Relaxed crystal structures

La3In3SnTe7 (R3), relaxed in r2SCAN+rVV10:
{"group": "R3", "cell": {"a": 12.339, "c": 11.367}, "sites": [["Sn", "3a", 0, 0, 0], ["In", "9b", 0.1511, 0.429, 0.0111], ["La", "9b", 0.8574, 0.5755, 0.0086], ["Te", "3a", 0, 0, 0.5246], ["Te", "9b", 0.1559, 0.4393, 0.5116], ["Te", "9b", 0.8704, 0.5792, 0.5099]]}

In3Sn4P3S4 (R3m), relaxed in r2SCAN+rVV10:
{"group": "R3m", "cell": {"a": 4.123, "c": 71.25}, "sites": [["In", "3a", 0, 0, 0.036], ["In", "3a", 0, 0, 0.4171], ["In", "3a", 0, 0, 0.7984], ["P", "3a", 0, 0, 0.3811], ["P", "3a", 0, 0, 0.7624], ["P", "3a", 0, 0, 0.146], ["Sn", "3a", 0, 0, 0.5065], ["Sn", "3a", 0, 0, 0.2199], ["Sn", "3a", 0, 0, 0.9337], ["Sn", "3a", 0, 0, 0.6478], ["S", "3a", 0, 0, 0.8603], ["S", "3a", 0, 0, 0.5739], ["S", "3a", 0, 0, 0.2877], ["S", "3a", 0, 0, 0.0009]]}

Y3In3SnTe7 (R3), relaxed in r2SCAN:
{"group": "R3", "cell": {"a": 12.144, "c": 11.086}, "sites": [["Sn", "3a", 0, 0, 0], ["In", "9b", 0.1533, 0.4326, 0.0119], ["Y", "9b", 0.8558, 0.5732, 0.0139], ["Te", "3a", 0, 0, 0.5376], ["Te", "9b", 0.1571, 0.4361, 0.512], ["Te", "9b", 0.8821, 0.5895, 0.5123]]}

Lu3In3SnTe7 (R3), relaxed in r2SCAN+rVV10:
{"group": "R3", "cell": {"a": 11.939, "c": 10.859}, "sites": [["Sn", "3a", 0, 0, 0], ["In", "9b", 0.152, 0.4344, 0.0054], ["Lu", "9b", 0.8546, 0.5727, 0.0092], ["Te", "3a", 0, 0, 0.5347], ["Te", "9b", 0.1569, 0.4346, 0.506], ["Te", "9b", 0.8846, 0.5922, 0.5066]]}

Sc3In3SnSe7 (R3), relaxed in r2SCAN+rVV10:
{"group": "R3", "cell": {"a": 11.058, "c": 10.055}, "sites": [["Sn", "3a", 0, 0, 0], ["In", "9b", 0.1651, 0.4493, -0.0056], ["Sc", "9b", 0.8523, 0.5666, 0.0138], ["Se", "3a", 0, 0, 0.555], ["Se", "9b", 0.1557, 0.4357, 0.5081], ["Se", "9b", 0.9055, 0.6181, 0.4989]]}

In3Sn4P3S4 (P1), relaxed in r2SCAN:
{"group": "P1", "cell": {"a": 4.206, "b": 6.068, "c": 28.492, "alpha": 80.03, "beta": 89.54, "gamma": 90.43}, "sites": [["P", "1a", 0, 0, 0.995], ["In", "1a", 0.5044, 0.2335, 0.0072], ["P", "1a", 0.4868, 0.4466, 0.0759], ["In", "1a", -0.011, 0.6955, 0.0698], ["P", "1a", -0.0165, -0.1133, 0.1444], ["In", "1a", 0.4849, 0.1296, 0.1488], ["P", "1a", 0.4785, 0.3234, 0.222], ["In", "1a", -0.0196, 0.5732, 0.2175], ["P", "1a", -0.027, -0.2258, 0.2901], ["In", "1a", 0.4743, 0.009, 0.2965], ["P", "1a", 0.4721, 0.1969, 0.3701], ["In", "1a", -0.0291, 0.4434, 0.3568], ["S", "1a", 0.0983, 0.5423, 0.438], ["Sn", "1a", 0.2042, 0.1126, 0.4625], ["S", "1a", 0.5852, 0.2258, 0.5276], ["Sn", "1a", 0.6661, 0.6518, 0.4965], ["S", "1a", 0.0753, 0.6435, 0.5696], ["Sn", "1a", 0.1661, 0.2204, 0.5998], ["S", "1a", 0.5701, 0.3315, 0.6645], ["Sn", "1a", 0.6672, 0.7555, 0.6343], ["S", "1a", 0.0701, 0.7478, 0.7069], ["Sn", "1a", 0.1577, 0.3242, 0.7369], ["S", "1a", 0.5604, 0.4347, 0.8014], ["Sn", "1a", 0.6593, 0.8578, 0.7718], ["S", "1a", 0.0713, 0.848, 0.8446], ["Sn", "1a", 0.1402, 0.4245, 0.8747], ["S", "1a", 0.5621, 0.5365, 0.9336], ["Sn", "1a", 0.692, 0.9627, 0.9102]]}

In3Sn4P3Se4 (P1), relaxed in r2SCAN:
{"group": "P1", "cell": {"a": 4.231, "b": 6.155, "c": 29.408, "alpha": 79.82, "beta": 89.48, "gamma": 90.46}, "sites": [["P", "1a", 0, 0, 0.995], ["In", "1a", 0.5031, 0.2278, 0.0073], ["P", "1a", 0.4875, 0.4441, 0.073], ["In", "1a", -0.0101, 0.6904, 0.0666], ["P", "1a", -0.0166, -0.1157, 0.1384], ["In", "1a", 0.4846, 0.125, 0.1432], ["P", "1a", 0.4778, 0.3205, 0.2136], ["In", "1a", -0.0203, 0.569, 0.2088], ["P", "1a", -0.0278, -0.2282, 0.2786], ["In", "1a", 0.4737, 0.0038, 0.2855], ["P", "1a", 0.4689, 0.1966, 0.3559], ["In", "1a", -0.0323, 0.439, 0.3426], ["Se", "1a", 0.1158, 0.5624, 0.4223], ["Sn", "1a", 0.2123, 0.1196, 0.447], ["Se", "1a", 0.6088, 0.2165, 0.516], ["Sn", "1a", 0.6682, 0.6591, 0.4854], ["Se", "1a", 0.0983, 0.6631, 0.5586], ["Sn", "1a", 0.1673, 0.2246, 0.5888], ["Se", "1a", 0.5915, 0.3214, 0.6577], ["Sn", "1a", 0.6621, 0.7614, 0.6271], ["Se", "1a", 0.0926, 0.771, 0.6992], ["Sn", "1a", 0.1514, 0.3316, 0.7301], ["Se", "1a", 0.5813, 0.4283, 0.7982], ["Sn", "1a", 0.6589, 0.8672, 0.7686], ["Se", "1a", 0.0945, 0.8718, 0.8413], ["Sn", "1a", 0.1361, 0.4329, 0.8721], ["Se", "1a", 0.5779, 0.5419, 0.933], ["Sn", "1a", 0.7109, 0.9834, 0.9109]]}

In3Sn4P3S4 (P1), relaxed in r2SCAN+rVV10:
{"group": "P1", "cell": {"a": 4.177, "b": 6.006, "c": 41.792, "alpha": 91.8, "beta": 92.48, "gamma": 90.22}, "sites": [["P", "1a", 0.998, 0.995, 0.9967], ["In", "1a", 0.5053, 0.2425, 0.0051], ["P", "1a", 0.5117, 0.5221, 0.0512], ["In", "1a", 0.0112, 0.7663, 0.0474], ["P", "1a", 0.0333, 0.0266, 0.0979], ["In", "1a", 0.5351, 0.2748, 0.0997], ["P", "1a", 0.5549, 0.5403, 0.1485], ["In", "1a", 0.0555, 0.7878, 0.1478], ["P", "1a", 0.0763, 0.0496, 0.1975], ["In", "1a", 0.5772, 0.2976, 0.1975], ["P", "1a", 0.5974, 0.5622, 0.2465], ["In", "1a", 0.0987, 0.8101, 0.2474], ["P", "1a", 0.1195, 0.0709, 0.2973], ["In", "1a", 0.6196, 0.3178, 0.2952], ["P", "1a", 0.6385, 0.5887, 0.3436], ["In", "1a", 0.1412, 0.8308, 0.3477], ["P", "1a", 0.1672, 0.0854, 0.3977], ["In", "1a", 0.6596, 0.322, 0.3885], ["S", "1a", 0.8192, 0.5098, 0.4422], ["Sn", "1a", 0.9283, 0.0992, 0.4596], ["S", "1a", 0.3385, 0.2796, 0.5026], ["Sn", "1a", 0.4031, 0.6781, 0.4809], ["S", "1a", 0.8418, 0.7451, 0.5298], ["Sn", "1a", 0.9391, 0.3473, 0.5507], ["S", "1a", 0.3719, 0.5221, 0.5936], ["Sn", "1a", 0.4501, 0.9209, 0.573], ["S", "1a", 0.8839, 0.9856, 0.6215], ["Sn", "1a", 0.9792, 0.5865, 0.642], ["S", "1a", 0.4113, 0.7618, 0.6849], ["Sn", "1a", 0.4911, 0.1617, 0.6646], ["S", "1a", 0.9248, 0.225, 0.7132], ["Sn", "1a", 0.0203, 0.8256, 0.7335], ["S", "1a", 0.4514, 0.0011, 0.7766], ["Sn", "1a", 0.5311, 0.4009, 0.7562], ["S", "1a", 0.9659, 0.4649, 0.8046], ["Sn", "1a", 0.0595, 0.066, 0.825], ["S", "1a", 0.4901, 0.2407, 0.868], ["Sn", "1a", 0.5707, 0.6391, 0.8477], ["S", "1a", 0.014, 0.7033, 0.8961], ["Sn", "1a", 0.0897, 0.306, 0.9169], ["S", "1a", 0.5353, 0.4786, 0.956], ["Sn", "1a", 0.6532, 0.8842, 0.9398]]}
